Relaxed structures from a DFT study of these cases:
- an O vacancy with added S near the interface of amorphous HfO2 on amorphous In2O3
- an O vacancy near the interface of amorphous HfO2 on amorphous In2O3

They can include metastable forms and reference structures, such as a clean host or a free molecule. Learned potentials proposed many of the starting structures, and made any amorphous part.

A periodic cell (Hf40In52O157S, charge +1, net moment 1 μB), relaxed in HSE06:
250
Lattice="11 0 0 0 11 0 0 0 26.2338" pbc="T T T"
O 10.865 9.509 0.036
Hf 5.519 5.545 0.343
O 9.501 7.181 0.301
Hf 7.7 8.147 0.252
O 5.794 9.484 0.286
O 10.98 4.547 0.425
O 3.823 6.494 0.541
In 9.82 0.247 0.635
O 1.047 0.856 0.582
O 7.733 0.862 0.738
In 1.754 5.697 0.652
O 2.708 3.689 0.996
O 2.747 9.717 1.125
In 5.732 0.368 1.401
In 0.763 2.898 1.423
In 4.255 8.333 1.41
O 3.785 1.301 1.608
O 6.469 7.178 1.645
O 8.641 9.337 1.706
O 9.907 1.966 1.916
In 10.701 8.342 1.93
In 7.954 2.868 2.04
O 5.565 4.642 2.107
O 1.472 7.254 2.113
In 2.118 0.171 2.473
O 6.125 2.045 2.632
In 4.21 3.091 2.699
O 1.02 4.758 2.902
O 8.296 4.731 2.986
O 0.213 10.173 3.088
O 5.642 10.219 3.236
O 1.359 1.96 3.299
In 6.576 5.919 3.433
O 4.185 7.592 3.378
In 7.465 9.207 3.365
In 10.17 5.326 3.624
In 2.356 6.467 3.809
O 10.049 7.429 3.763
In 10.292 1.451 3.944
O 8.266 2.036 4.105
O 3.501 4.519 4.17
O 7.197 7.567 4.485
O 2.668 10.569 4.517
In 6.353 0.972 4.557
O 4.359 2.019 4.639
In 1.601 3.606 4.66
O 10.461 3.432 4.794
In 4.212 9.068 4.862
O 7.916 10.466 4.926
In 0.793 9.581 5.041
O 2.227 8.047 5.323
O 6.425 5.012 5.398
In 8.309 3.577 5.541
O 1.309 5.576 5.578
In 8.971 7.496 5.646
O 10.725 0.462 5.699
O 9.24 5.469 5.687
In 4.813 3.724 5.797
In 3.222 0.873 6.125
O 5.097 10.695 6.142
O 6.694 2.398 6.21
O 1.836 2.536 6.445
O 10.365 8.876 6.464
O 4.649 7.918 6.599
In 9.02 10.539 6.645
In 10.794 4.889 6.99
In 2.635 6.717 7.002
In 6.012 6.327 7.133
O 4.184 5.193 7.216
O 7.603 7.821 7.213
O 4.236 2.331 7.439
O 9.67 3.065 7.44
In 0.358 1.537 7.545
O 1.907 10.871 7.614
In 6.018 1.333 7.833
In 5.76 9.316 7.856
O 7.429 10.749 7.993
O 1.577 4.986 8.145
O 10.157 6.421 8.273
O 10.163 0.041 8.399
In 2.958 3.56 8.494
O 7.303 5.107 8.578
O 1.748 7.654 8.624
In 0.415 9.224 8.59
In 8.361 7.075 9.034
O 5.797 7.592 9.046
O 4.728 10.923 8.958
In 8.727 3.412 9.34
O 1.548 2.109 9.386
In 2.704 0.282 9.586
O 6.658 2.31 9.572
In 0.704 6.017 9.724
O 9.625 8.792 9.707
O 10.441 4.326 9.992
In 8.694 10.74 9.983
O 4.057 4.098 10.135
In 6.049 4.394 10.109
O 1.412 9.919 10.457
O 9.371 1.739 10.633
O 6.802 9.934 10.599
In 5.688 0.677 10.801
In 0.404 2.88 11.092
O 7.942 7.188 11.094
In 5.832 7.932 11.051
O 3.715 0.897 11.337
O 7.815 4.148 11.275
O 1.646 4.739 11.489
O 0.467 7.131 11.463
O 5.715 5.812 11.646
In 9.661 8.217 11.813
In 3.65 5.213 11.919
O 3.659 7.414 11.877
In 1.936 8.599 11.951
O 9.069 10.246 12.112
In 8.312 2.498 12.412
O 6.773 1.081 12.483
O 1.062 1.586 12.738
In 7.666 5.736 12.683
O 10.251 3.63 12.847
In 3.194 1.915 13.031
In 0.2 5.488 12.963
O 5.881 8.734 12.964
O 4.455 3.497 13.097
O 0.14 8.989 13.344
In 10.609 10.984 13.306
O 9.434 6.727 13.35
In 7.265 10.247 13.353
O 3.029 9.206 13.657
O 9.338 1.549 14.026
O 7.259 3.53 14.133
O 3.869 5.804 14.07
Hf 4.397 7.796 14.061
O 1.521 4.01 14.213
O 6.542 6.078 14.405
Hf 0.166 2.652 14.599
O 3.781 0.911 14.747
Hf 5.354 4.312 14.753
O 0.668 6.429 14.795
O 8.636 9.271 14.784
O 0.61 0.547 15.128
O 6.991 0.443 15.208
Hf 10.386 8.026 15.173
In 2.363 10.41 15.18
Hf 2.341 5.448 15.524
O 5.681 8.274 15.499
Hf 8.05 2.324 15.61
O 9.736 3.697 15.665
O 1.142 8.844 15.829
O 3.585 3.817 15.938
O 3.16 7.205 16.085
O 5.987 2.782 16.23
O 9.06 6.586 16.183
Hf 5.124 0.936 16.33
Hf 6.989 6.946 16.302
O 9.295 0.951 16.61
O 0.96 2.486 16.59
O 5.664 5.418 16.625
Hf 8.202 10.233 16.591
S 4.371 9.552 16.75
O 9.947 9.192 17
Hf 9.372 4.865 17.273
Hf 0.177 0.857 17.449
O 1.756 5.06 17.406
O 7.269 8.6 17.445
O 8.053 3.364 17.468
Hf 2.198 8.342 17.453
O 6.545 0.25 17.656
O 3.666 1.232 17.665
Hf 2.605 3.149 17.682
O 1.508 10.375 17.861
Hf 6.259 4.135 18.001
O 0.567 7.348 18.125
O 7.577 5.773 18.203
O 4.438 3.518 18.559
O 10.58 4.474 18.775
O 8.548 10.217 18.873
O 1.491 1.681 18.965
Hf 10.102 8.648 19.004
O 10.081 1.549 19.068
Hf 6.511 9.761 19.052
Hf 2.89 0.119 19.404
Hf 1.19 5.792 19.403
O 2.934 9.017 19.357
O 3.103 6.367 19.494
O 5.788 7.927 19.472
O 2.138 3.895 19.659
O 8.941 7.345 19.866
O 4.899 10.694 19.918
Hf 0.212 2.942 20.147
O 6.153 4.52 20.086
Hf 7.096 6.476 20.252
Hf 8.919 0.59 20.444
O 10.591 10.006 20.36
Hf 4.119 3.66 20.541
Hf 3.988 7.698 20.547
O 7.204 1.812 20.622
O 0.401 7.496 20.604
O 3.682 1.706 20.78
O 7.16 10.255 21.028
O 0.275 4.933 21.175
O 9.58 2.491 21.348
O 8.433 5.181 21.269
O 1.961 10.771 21.272
Hf 5.619 0.777 21.535
O 5.446 6.664 21.551
Hf 7.452 3.522 21.834
Hf 0.886 9.113 21.806
Hf 9.87 6.57 21.881
O 1.088 2.487 21.993
O 3.21 4.733 21.962
O 7.794 7.591 22.045
O 5.382 2.87 22.138
O 2.751 8.046 22.1
O 9.277 0.144 22.386
O 10.005 8.546 22.671
Hf 2.482 1.097 22.838
O 4.261 10.962 22.755
Hf 8.012 9.577 22.904
Hf 1.32 4.464 23.008
O 6.457 4.806 23.195
O 0.658 6.484 23.162
Hf 10.226 1.792 23.289
Hf 6.453 6.823 23.415
O 6.773 0.321 23.52
O 8.207 2.778 23.509
Hf 4.431 4.42 23.626
O 6.127 8.854 23.635
O 0.817 0.601 23.818
O 3.013 2.845 23.818
O 9.249 6.271 23.931
O 1.137 9.034 23.885
O 10.76 3.661 23.993
O 4.552 6.447 24.031
Hf 2.597 7.309 24.075
O 2.497 5.229 24.478
Hf 5.013 10.32 24.559
Hf 10.448 7.888 24.727
O 8.543 9.006 24.813
O 3.14 0.474 24.886
O 3.492 8.947 24.946
O 9.371 1.12 25.022
Hf 7.447 1.771 25.108
In 9.423 4.72 25.33
O 6.877 6.568 25.436
O 4.986 3.915 25.518
O 5.496 1.142 25.596
O 1.219 7.293 25.624
Hf 1.763 10.158 25.576
In 3.573 2.277 25.891
O 7.891 3.562 26.186

A periodic cell (Hf40In52O157S), relaxed in HSE06:
250
Lattice="11 0 0 0 11 0 0 0 26.2338" pbc="T T T"
O 10.862 9.494 0.032
Hf 7.705 8.118 0.25
Hf 5.534 5.515 0.345
O 9.507 7.167 0.308
O 5.78 9.461 0.296
O 10.975 4.539 0.419
O 3.837 6.459 0.542
In 9.815 0.226 0.64
O 1.04 0.848 0.573
In 1.765 5.679 0.624
O 7.724 0.843 0.744
O 2.705 3.667 0.994
O 2.731 9.712 1.109
In 5.724 0.347 1.404
In 0.755 2.888 1.414
In 4.22 8.314 1.38
O 3.783 1.286 1.611
O 6.487 7.137 1.631
O 8.637 9.331 1.701
O 9.898 1.952 1.912
In 10.717 8.33 1.915
In 7.944 2.855 2.038
O 5.571 4.618 2.115
O 1.493 7.243 2.092
In 2.106 0.165 2.456
O 6.119 2.027 2.63
In 4.204 3.081 2.699
O 1.022 4.756 2.89
O 8.304 4.727 2.954
O 0.214 10.165 3.084
O 1.356 1.958 3.289
O 5.645 10.225 3.26
In 6.594 5.91 3.422
O 4.19 7.603 3.36
In 7.474 9.223 3.369
In 10.169 5.321 3.604
O 10.061 7.424 3.742
In 2.362 6.468 3.794
In 10.288 1.452 3.94
O 8.258 2.04 4.109
O 3.498 4.527 4.166
O 7.21 7.566 4.46
O 2.675 10.586 4.512
In 6.352 0.985 4.569
O 4.367 2.037 4.648
In 1.591 3.615 4.65
O 10.453 3.431 4.768
In 4.217 9.083 4.843
O 7.91 10.47 4.949
In 0.805 9.6 5.045
O 2.242 8.057 5.299
O 6.436 5.018 5.392
In 8.327 3.576 5.556
O 1.3 5.59 5.564
In 8.99 7.507 5.624
O 10.717 0.473 5.697
O 9.249 5.48 5.664
In 4.809 3.751 5.803
In 3.22 0.897 6.129
O 6.7 2.409 6.221
O 5.098 10.721 6.151
O 1.833 2.545 6.417
O 10.374 8.891 6.451
O 4.658 7.95 6.603
In 9.018 10.537 6.665
In 10.791 4.941 6.999
In 2.638 6.731 6.983
In 6.043 6.365 7.109
O 4.205 5.24 7.209
O 7.623 7.865 7.159
O 4.228 2.373 7.447
O 9.665 3.116 7.429
In 0.361 1.576 7.537
O 1.916 10.904 7.61
In 5.746 9.364 7.836
In 6.017 1.384 7.861
O 7.429 10.78 8.046
O 1.592 5.007 8.13
O 10.096 6.413 8.312
O 10.163 0.091 8.391
In 2.98 3.602 8.546
O 1.689 7.671 8.548
O 7.293 5.159 8.581
In 0.42 9.277 8.598
O 4.743 10.968 8.982
In 8.302 7.166 9.056
O 5.96 7.684 9.058
In 8.739 3.518 9.339
O 1.55 2.142 9.367
In 2.708 0.323 9.6
O 6.636 2.393 9.581
In 0.718 6.049 9.708
O 9.596 8.851 9.666
O 10.496 4.336 9.993
In 8.672 10.815 9.98
In 6.061 4.481 10.149
O 4.076 4.178 10.163
O 1.45 9.923 10.427
O 9.336 1.827 10.599
In 5.648 0.834 10.831
O 6.742 10.048 10.806
In 0.401 2.866 11.101
O 7.926 7.296 11.143
In 5.706 7.993 11.085
O 3.678 1.064 11.331
O 7.846 4.279 11.283
O 3.603 7.419 11.275
O 0.461 7.149 11.437
O 1.679 4.761 11.512
O 5.735 5.887 11.703
In 9.696 8.268 11.779
In 3.657 5.378 11.933
In 2.026 8.573 11.907
O 9.109 10.299 12.016
In 8.336 2.625 12.409
O 6.78 1.244 12.481
O 1.045 1.637 12.748
In 7.635 5.867 12.742
O 10.258 3.683 12.857
In 0.22 5.511 12.926
In 3.115 2.123 13.031
O 4.447 3.655 13.122
O 5.882 8.732 13.058
In 7.237 10.32 13.169
O 0.255 9 13.296
O 9.451 6.799 13.376
In 10.385 10.871 13.538
O 3.187 8.943 13.623
O 9.311 1.615 14.005
O 3.917 6.026 14.136
O 7.266 3.669 14.175
O 1.589 3.978 14.223
O 6.467 6.232 14.498
Hf 4.768 7.929 14.53
O 3.708 0.958 14.64
Hf 0.203 2.639 14.566
O 8.871 9.523 14.559
O 0.718 6.425 14.736
Hf 5.358 4.393 14.784
In 2.333 10.308 14.927
O 0.609 0.508 15.128
O 6.932 0.467 15.118
Hf 10.437 8.017 15.1
Hf 2.369 5.502 15.542
Hf 8.024 2.283 15.586
O 6.529 8.542 15.625
O 9.754 3.636 15.666
O 1.155 8.779 15.799
O 3.605 3.887 15.955
Hf 5.029 0.906 16.222
O 5.968 2.755 16.229
O 9.159 6.506 16.201
O 3.232 7.093 16.401
S 4.165 9.57 16.436
Hf 8.049 10.099 16.44
Hf 7.187 6.885 16.47
O 9.193 0.843 16.553
O 0.945 2.436 16.576
O 5.746 5.42 16.692
O 9.911 9.213 16.85
Hf 9.435 4.746 17.287
Hf 0.116 0.804 17.402
O 1.633 5.017 17.373
O 8.067 3.279 17.466
Hf 2.143 8.372 17.507
O 6.386 10.962 17.507
O 3.662 1.242 17.644
Hf 2.571 3.151 17.67
O 7.7 8.396 17.809
O 1.429 10.365 17.921
Hf 6.273 4.063 18.012
O 0.482 7.386 18.183
O 7.673 5.652 18.273
O 4.419 3.517 18.558
O 10.569 4.41 18.839
Hf 9.828 8.628 18.831
O 8.495 10.365 18.818
O 1.489 1.681 18.942
O 10.087 1.528 19.057
Hf 6.536 9.729 19.093
O 3.002 9.028 19.328
Hf 2.878 0.132 19.366
Hf 1.144 5.79 19.426
O 5.784 7.894 19.445
O 3.059 6.345 19.506
O 2.13 3.888 19.659
O 4.917 10.714 19.891
O 9.02 7.216 19.952
O 6.147 4.477 20.097
Hf 0.23 2.898 20.155
Hf 7.117 6.43 20.254
O 10.478 9.86 20.278
Hf 8.935 0.572 20.44
Hf 4.098 3.645 20.535
Hf 3.978 7.665 20.535
O 7.2 1.78 20.616
O 0.494 7.37 20.715
O 3.659 1.687 20.785
O 7.165 10.226 21.038
O 0.265 4.87 21.214
O 1.9 10.758 21.231
O 8.407 5.135 21.315
O 9.586 2.442 21.354
Hf 5.606 0.756 21.526
O 5.446 6.631 21.532
Hf 0.835 9.073 21.744
Hf 7.429 3.483 21.845
Hf 9.885 6.513 21.881
O 1.085 2.444 22.014
O 3.197 4.706 21.976
O 7.774 7.574 22.04
O 5.367 2.833 22.142
O 2.766 8.044 22.094
O 9.309 0.088 22.386
O 9.999 8.493 22.667
O 4.252 10.918 22.738
Hf 2.473 1.052 22.824
Hf 8.02 9.537 22.903
Hf 1.317 4.418 23.034
O 6.437 4.768 23.21
O 0.643 6.42 23.231
Hf 10.226 1.748 23.293
Hf 6.444 6.792 23.403
O 6.77 0.292 23.521
O 8.206 2.742 23.512
Hf 4.419 4.391 23.635
O 6.129 8.823 23.648
O 0.822 0.568 23.842
O 2.996 2.811 23.821
O 9.227 6.24 23.942
O 1.125 9.005 23.851
O 10.757 3.609 24.016
O 4.539 6.424 24.011
Hf 2.59 7.289 24.048
O 2.499 5.201 24.504
Hf 5.01 10.292 24.552
Hf 10.453 7.846 24.716
O 8.55 8.977 24.811
O 3.144 0.442 24.876
O 3.485 8.919 24.939
O 9.359 1.08 25.023
Hf 7.438 1.736 25.107
In 9.413 4.683 25.322
O 6.87 6.549 25.427
O 4.979 3.885 25.527
Hf 1.747 10.129 25.542
O 5.489 1.112 25.595
O 1.238 7.309 25.63
In 3.56 2.245 25.889
O 7.877 3.538 26.182

A periodic cell (Hf40In52O157S), relaxed in HSE06:
250
Lattice="11 0 0 0 11 0 0 0 26.2338" pbc="T T T"
O 10.883 9.52 0.053
Hf 5.464 5.603 0.313
O 9.507 7.211 0.325
Hf 7.709 8.179 0.259
O 5.815 9.52 0.267
O 10.983 4.555 0.389
In 9.826 0.26 0.636
O 1.057 0.871 0.581
O 3.787 6.561 0.592
O 7.737 0.874 0.732
In 1.727 5.729 0.739
O 2.707 3.715 1.004
O 2.778 9.731 1.14
In 5.737 0.41 1.387
In 0.753 2.919 1.418
In 4.319 8.384 1.486
O 3.787 1.331 1.6
O 6.433 7.263 1.661
O 8.659 9.375 1.704
O 9.901 1.984 1.909
In 7.955 2.916 2.033
In 10.697 8.386 1.968
O 5.557 4.711 2.084
O 1.462 7.296 2.183
In 2.13 0.196 2.477
O 6.119 2.099 2.611
In 4.198 3.164 2.664
O 0.98 4.768 2.854
O 8.278 4.78 2.992
O 0.237 10.191 3.116
O 5.658 10.246 3.191
O 1.348 1.984 3.296
In 6.559 5.986 3.432
In 7.484 9.249 3.368
O 4.221 7.664 3.457
In 10.162 5.367 3.635
O 10.006 7.456 3.769
In 10.282 1.491 3.943
In 2.393 6.548 3.859
O 8.259 2.09 4.089
O 3.47 4.632 4.14
In 6.336 1.034 4.53
O 7.197 7.624 4.509
O 2.698 10.595 4.5
O 4.294 2.154 4.58
In 1.598 3.658 4.629
O 10.453 3.478 4.787
O 7.957 10.535 4.881
In 4.285 9.151 4.953
In 0.847 9.641 5.087
O 6.399 5.097 5.392
O 2.282 8.094 5.404
In 8.283 3.626 5.527
O 1.254 5.625 5.555
O 10.733 0.495 5.685
O 9.219 5.497 5.708
In 8.964 7.523 5.672
In 4.787 3.808 5.778
O 5.126 10.914 6.028
In 3.215 0.964 6.072
O 6.65 2.492 6.165
O 1.804 2.586 6.414
O 10.383 8.892 6.461
In 9.04 10.573 6.615
O 4.781 8.111 6.702
In 10.775 4.864 6.989
In 2.576 6.714 7.029
In 5.995 6.388 7.135
O 4.158 5.292 7.17
O 7.636 7.834 7.289
O 4.221 2.418 7.415
O 9.655 3.04 7.416
In 0.361 1.542 7.538
O 1.914 10.909 7.519
In 5.982 1.34 7.744
O 7.462 10.834 7.921
O 1.566 4.971 8.126
In 5.93 9.282 8.118
O 10.17 6.402 8.29
O 10.186 0.013 8.393
In 2.943 3.559 8.535
O 7.332 5.052 8.589
In 0.366 9.165 8.586
O 1.735 7.63 8.658
O 4.694 10.925 8.854
In 8.362 6.986 9.079
O 5.794 7.397 9.107
In 8.699 3.35 9.322
O 1.537 2.102 9.369
In 2.679 0.259 9.508
O 6.62 2.284 9.528
In 0.704 5.957 9.748
O 9.602 8.754 9.717
O 10.435 4.254 9.962
In 8.701 10.705 9.975
O 4.046 4.205 10.125
In 6.047 4.384 10.125
O 6.743 9.788 10.23
O 1.409 9.891 10.373
O 9.342 1.687 10.622
In 5.672 0.557 10.702
In 0.384 2.842 11.121
O 7.938 7.141 11.142
In 5.795 7.831 11.096
O 3.718 0.913 11.219
O 7.806 4.08 11.28
O 1.641 4.728 11.483
O 0.446 7.108 11.452
O 5.746 5.776 11.737
In 9.648 8.191 11.824
In 1.892 8.617 11.917
In 3.646 5.227 11.985
O 3.596 7.371 11.992
O 8.911 10.161 12.116
O 6.755 0.925 12.36
In 8.25 2.384 12.388
In 7.741 5.65 12.689
O 1.124 1.684 12.77
O 5.589 9.015 12.752
In 3.221 1.903 12.929
O 10.213 3.647 12.853
In 0.229 5.485 12.984
O 4.425 3.525 13.066
O 0.115 8.936 13.319
O 9.459 6.719 13.392
In 7.125 10.175 13.436
O 2.942 9.339 13.537
In 10.261 10.757 13.653
O 9.326 1.546 14.026
O 7.123 3.133 14.076
O 1.5 4.078 14.234
O 4.028 5.846 14.164
Hf 4.332 7.936 14.151
Hf 0.183 2.648 14.535
O 6.914 5.57 14.563
O 3.784 1.043 14.715
O 8.798 9.422 14.748
Hf 5.389 4.194 14.758
O 0.741 6.446 14.809
O 6.136 7.998 14.951
In 2.332 10.503 15.071
O 6.967 0.368 15.236
O 0.555 0.562 15.161
Hf 10.418 7.944 15.197
Hf 2.423 5.431 15.531
Hf 8.043 2.268 15.641
O 9.699 3.643 15.658
O 1.087 8.918 15.811
O 3.589 3.767 15.951
O 3.141 7.229 16.069
O 9.111 6.539 16.22
Hf 7.02 6.842 16.239
Hf 5.066 0.914 16.333
O 5.996 2.756 16.294
S 4.285 9.564 16.356
O 9.28 0.873 16.633
O 0.968 2.506 16.577
Hf 8.17 10.169 16.628
O 5.622 5.414 16.665
O 9.869 9.045 17.028
Hf 9.373 4.809 17.282
Hf 0.174 0.888 17.446
O 1.829 5.075 17.428
Hf 2.208 8.43 17.394
O 7.124 8.57 17.369
O 8.053 3.32 17.504
O 6.478 0.187 17.667
O 3.636 1.204 17.695
Hf 2.607 3.14 17.692
Hf 6.256 4.122 18.013
O 1.406 10.359 17.963
O 0.651 7.369 18.144
O 7.61 5.716 18.246
O 4.441 3.492 18.579
O 10.62 4.468 18.767
O 8.532 10.169 18.867
O 1.483 1.689 18.973
Hf 10.152 8.629 19.023
O 10.068 1.553 19.065
Hf 6.5 9.728 19.065
O 3.04 9 19.274
Hf 2.886 0.113 19.409
Hf 1.239 5.795 19.4
O 5.809 7.898 19.502
O 3.159 6.289 19.622
O 2.142 3.883 19.677
O 8.976 7.324 19.872
O 4.901 10.68 19.935
Hf 0.215 2.947 20.149
O 6.147 4.514 20.116
Hf 7.116 6.454 20.255
Hf 8.925 0.569 20.441
O 10.559 10.009 20.403
Hf 4.117 3.668 20.55
O 7.208 1.803 20.628
O 0.43 7.516 20.622
Hf 4.008 7.699 20.58
O 3.68 1.7 20.794
O 7.167 10.247 21.033
O 0.286 4.947 21.176
O 9.586 2.479 21.346
O 8.444 5.171 21.294
O 1.972 10.746 21.267
Hf 5.623 0.773 21.536
O 5.46 6.662 21.593
Hf 7.451 3.512 21.837
Hf 0.881 9.121 21.846
Hf 9.882 6.572 21.886
O 1.097 2.488 21.994
O 3.216 4.722 21.989
O 7.812 7.591 22.044
O 2.759 8.05 22.127
O 5.385 2.862 22.152
O 9.265 0.148 22.395
O 10.01 8.546 22.697
Hf 2.496 1.097 22.833
O 4.266 10.955 22.757
Hf 8.016 9.574 22.907
Hf 1.327 4.47 23.012
O 6.47 4.793 23.218
O 0.646 6.48 23.189
Hf 10.238 1.784 23.28
Hf 6.493 6.81 23.433
O 6.777 0.312 23.524
O 8.219 2.775 23.509
Hf 4.439 4.418 23.638
O 6.14 8.842 23.644
O 0.823 0.576 23.784
O 3.016 2.839 23.833
O 9.226 6.279 23.939
O 1.144 9.018 23.919
O 10.764 3.655 23.981
O 4.594 6.434 24.115
Hf 2.611 7.305 24.109
O 2.514 5.232 24.469
Hf 5.024 10.319 24.564
Hf 10.453 7.884 24.753
O 8.554 9.02 24.823
O 3.142 0.473 24.887
O 3.504 8.951 24.95
O 9.386 1.119 25.019
Hf 7.457 1.766 25.104
In 9.421 4.704 25.304
O 4.971 3.932 25.543
O 6.897 6.581 25.47
O 5.496 1.164 25.579
Hf 1.786 10.151 25.598
O 1.226 7.286 25.653
In 3.562 2.283 25.893
O 7.906 3.552 26.175
